Relaxed point defects in RbDyTe2 (R-3m)

Each is one defect in a periodic cell, named by the atoms that it adds and removes. Nearby atoms may have rearranged, and its site needn't be the most stable one. Unless it was free, the lattice is the bulk crystal's, which may come from another functional.

Te in place of one Dy atom (Dy22Rb23Te47, charge +1), relaxed in r2SCAN:
92
Lattice="-13.5273 2.6033 -8.4998 -11.2728 -11.715 0 -13.5273 5.2067 8.4998" pbc="T T T"
Rb -24.798 -9.101 -8.478
Te -27.062 -7.804 -5.94
Te -22.546 -7.807 -5.941
Te -24.802 -3.903 -5.94
Te -20.292 -3.905 -5.945
Te -15.78 -3.912 -5.945
Te -18.038 0.001 -5.945
Te -13.529 -0.002 -5.947
Dy -18.042 -10.408 -4.253
Dy -27.053 -2.61 -4.255
Dy -22.541 -2.609 -4.254
Dy -18.037 -2.604 -4.251
Dy -13.528 -2.604 -4.251
Dy -29.303 -6.507 -4.248
Dy -24.8 -6.509 -4.248
Dy -20.289 -6.508 -4.248
Dy -15.787 -6.504 -4.245
Dy -20.285 1.297 -4.247
Dy -15.78 1.3 -4.249
Dy -11.277 1.303 -4.248
Te -20.288 -9.114 -2.553
Te -27.062 -5.202 -2.554
Te -22.548 -5.202 -2.556
Te -18.034 -5.205 -2.554
Te -13.527 -5.209 -2.559
Te -20.295 -1.301 -2.557
Te -15.782 -1.305 -2.556
Te -11.267 -1.308 -2.557
Te -22.545 2.611 -2.562
Te -18.04 2.61 -2.558
Te -15.776 -9.124 -2.545
Te -31.57 -5.192 -2.545
Te -29.305 -1.3 -2.543
Te -24.806 -1.297 -2.55
Te -6.761 -1.3 -2.545
Te -13.529 2.604 -2.55
Rb -22.533 -7.804 -0.021
Rb -18.032 -7.806 -0.004
Rb -13.52 -7.805 0.003
Rb -9.021 -7.807 0.005
Rb -33.824 -3.908 0.027
Rb -29.315 -3.905 -0.002
Rb -24.803 -3.915 -0.016
Rb -20.284 -3.903 -0.008
Rb -15.779 -3.909 -0.004
Rb -11.278 -3.91 -0.006
Rb -6.766 -3.91 0.003
Rb -31.57 -0.003 0.007
Rb -27.051 0.008 0.014
Rb -22.537 0 0
Rb -18.029 0.002 -0.026
Rb -13.529 -0.013 -0.026
Rb -9.027 0.008 -0.017
Rb -4.503 -0.008 0.019
Rb -29.319 3.898 0.013
Rb -24.794 3.902 0.022
Rb -20.291 3.905 0
Rb -15.79 3.908 -0.023
Te -22.549 -2.605 2.541
Te -18.045 -2.596 2.546
Te -9.021 -2.593 2.544
Te -20.287 1.285 2.543
Te -6.768 1.3 2.547
Te -24.791 -6.56 2.597
Te -20.286 -6.501 2.554
Te -15.784 -6.508 2.562
Te -31.56 -2.604 2.556
Te -27.048 -2.61 2.552
Te -13.529 -2.603 2.562
Te -24.792 1.297 2.555
Te -15.742 1.322 2.609
Te -11.315 1.332 2.597
Te -22.543 5.203 2.558
Te -18.037 5.201 2.562
Dy -22.517 -5.161 4.248
Dy -18.03 -5.207 4.244
Dy -22.552 2.602 4.248
Te -13.526 2.604 4.25
Dy -8.966 2.607 4.246
Dy -27.074 -5.171 4.251
Dy -24.8 -1.296 4.255
Dy -20.296 -1.301 4.255
Dy -15.809 -1.348 4.252
Dy -11.25 -1.34 4.252
Dy -18.091 2.601 4.254
Te -24.794 -3.906 5.938
Te -22.541 -0.003 5.938
Te -18.042 -0.007 5.944
Te -13.534 0.051 5.902
Te -15.742 3.871 5.906
Te -11.312 3.885 5.896
Te -20.284 -3.913 5.952

One Rb vacancy (Dy23Rb22Te46, charge -1), relaxed in r2SCAN:
91
Lattice="-13.5273 2.6033 -8.4998 -11.2728 -11.715 0 -13.5273 5.2067 8.4998" pbc="T T T"
Te -15.782 -3.887 -5.951
Te -27.04 -7.82 -5.896
Te -22.566 -7.821 -5.901
Te -24.8 -3.904 -5.936
Te -20.304 -3.914 -5.948
Te -18.042 0 -5.936
Te -13.531 0.019 -5.897
Dy -15.785 -6.506 -4.262
Dy -18.041 -2.605 -4.253
Dy -6.763 1.302 -4.25
Dy -29.293 -6.522 -4.244
Dy -24.803 -6.524 -4.245
Dy -20.315 -6.524 -4.25
Dy -27.053 -2.608 -4.248
Dy -22.547 -2.608 -4.248
Dy -13.524 -2.585 -4.247
Dy -20.292 1.31 -4.244
Dy -15.773 1.306 -4.242
Dy -11.287 1.307 -4.244
Te -15.779 -9.11 -2.571
Te -31.572 -5.203 -2.555
Te -18.039 -5.209 -2.56
Te -13.529 -5.219 -2.554
Te -29.31 -1.299 -2.559
Te -24.801 -1.296 -2.554
Te -20.295 -1.3 -2.553
Te -22.56 2.615 -2.552
Te -20.279 -9.119 -2.541
Te -27.06 -5.192 -2.538
Te -22.546 -5.194 -2.541
Te -15.794 -1.315 -2.539
Te -11.26 -1.312 -2.536
Te -6.744 -1.3 -2.548
Te -18.05 2.598 -2.533
Te -13.53 2.603 -2.524
Rb -13.46 -7.924 -0.003
Rb -9.078 -7.92 -0.002
Rb -22.527 -7.812 -0.001
Rb -18.012 -7.823 -0.003
Rb -33.944 -3.902 -0.004
Rb -29.334 -3.898 -0.005
Rb -24.798 -3.891 0
Rb -20.282 -3.902 -0.006
Rb -15.772 -3.925 0
Rb -11.272 -3.926 0.002
Rb -6.757 -3.912 0.003
Rb -31.568 0.007 -0.005
Rb -27.053 0.021 -0.003
Rb -22.554 0.021 -0.001
Rb -18.044 -0.003 0.006
Rb -13.528 -0.015 0
Rb -8.991 -0.007 0.005
Rb -4.381 -0.003 0.002
Rb -20.312 3.917 0.002
Rb -15.798 3.908 0.002
Rb -29.248 4.015 0
Rb -24.865 4.019 0.002
Te -24.796 -6.508 2.52
Te -20.276 -6.504 2.53
Te -31.581 -2.605 2.547
Te -27.065 -2.592 2.534
Te -22.532 -2.59 2.538
Te -15.78 1.289 2.539
Te -11.267 1.287 2.536
Te -18.047 5.214 2.54
Te -15.765 -6.52 2.55
Te -18.031 -2.604 2.551
Te -13.526 -2.61 2.551
Te -9.016 -2.606 2.557
Te -24.796 1.315 2.554
Te -20.286 1.304 2.559
Te -6.752 1.298 2.553
Te -22.546 5.205 2.569
Dy -27.037 -5.212 4.242
Dy -22.552 -5.213 4.24
Dy -18.033 -5.215 4.242
Dy -24.802 -1.32 4.246
Dy -15.778 -1.297 4.247
Dy -11.273 -1.297 4.246
Dy -18.01 2.62 4.249
Dy -13.522 2.62 4.243
Dy -9.032 2.616 4.242
Dy -20.285 -1.3 4.252
Dy -22.54 2.601 4.261
Te -24.793 -3.924 5.896
Te -20.282 -3.905 5.934
Te -18.022 0.009 5.947
Te -13.525 0 5.935
Te -15.759 3.917 5.9
Te -11.285 3.914 5.896
Te -22.543 -0.018 5.951
